Relaxed surfaces of Sr2Ta2O7 (C2/m)

Miller indices refer to the conventional cell with roughly a = 6.8 Å, b = 10.2 Å, c = 5.7 Å, beta = 99.5°. A slab's termination, or an adsorbate's site, needn't be the most stable one. Unless it was free, the lattice is the bulk crystal's, which may come from another functional.

A (110) slab (14 O, 4 Sr and 4 Ta atoms), relaxed in r2SCAN:
22
Lattice="5.6757 0 0 0.7073 6.1574 0 0 0 25.8865" pbc="T T F"
O 2.6 1.874 7.924
O 5.303 5.722 7.969
Sr 0.933 3.648 8.27
Ta 3.818 0.931 8.896
O 5.106 2.161 9.461
O 2.96 0.165 10.441
O 1.623 4.247 10.492
Ta 2.56 5.321 11.661
Sr 5.696 2.752 11.778
O 0.868 0.55 12.352
O 4.056 4.566 12.647
O 1.619 4.131 13.24
O 4.1 1.989 13.534
Sr 5.655 5.944 14.109
Ta 3.116 3.375 14.226
O 2.008 2.374 15.446
O 4.052 4.449 15.395
O 5.538 0.378 16.426
Ta 1.15 1.607 16.991
Sr 4.743 5.048 17.616
O 0.373 2.974 17.918
O 2.368 0.665 17.962

A (111) slab (21 O, 6 Sr and 6 Ta atoms), relaxed in r2SCAN with the first 11 atoms held:
33
Lattice="6.1979 0 0 1.7938 8.6855 0 0 0 25.3596" pbc="T T F"
O 3.622 5.481 11.342
O 1.989 0.593 11.904
Sr 5.281 7.311 12.002
Ta 4.862 3.713 12.156
O 6.139 5.019 12.369
O 5.874 2.152 12.68
O 7.403 7.972 12.99
Ta 0.688 0.592 13.203
Sr 2.063 5.679 13.358
O 3.561 3.712 13.456
O 3.722 7.509 14.018
O 5.038 0.663 7.432
Sr 5.931 3.06 8.342
O 4.578 5.033 8.331
Ta 7.438 8.359 8.829
O 2.255 6.674 8.88
O 1.957 3.751 9.085
O 0.474 1.006 9.524
Ta 3.192 5.09 9.48
Sr 2.749 1.497 9.848
O 5.969 8.22 9.914
O 4.414 3.209 10.363
O 1.137 1.096 14.997
O 1.375 4.77 15.446
Sr 2.801 2.808 15.512
O 5.076 3.299 15.835
Ta 4.152 7.9 15.879
O 3.593 0.553 16.274
Ta 6.104 4.631 16.531
O 5.089 6.317 16.48
Sr 5.818 1.245 17.017
O 2.766 7.957 17.028
O 6.711 3.642 17.928
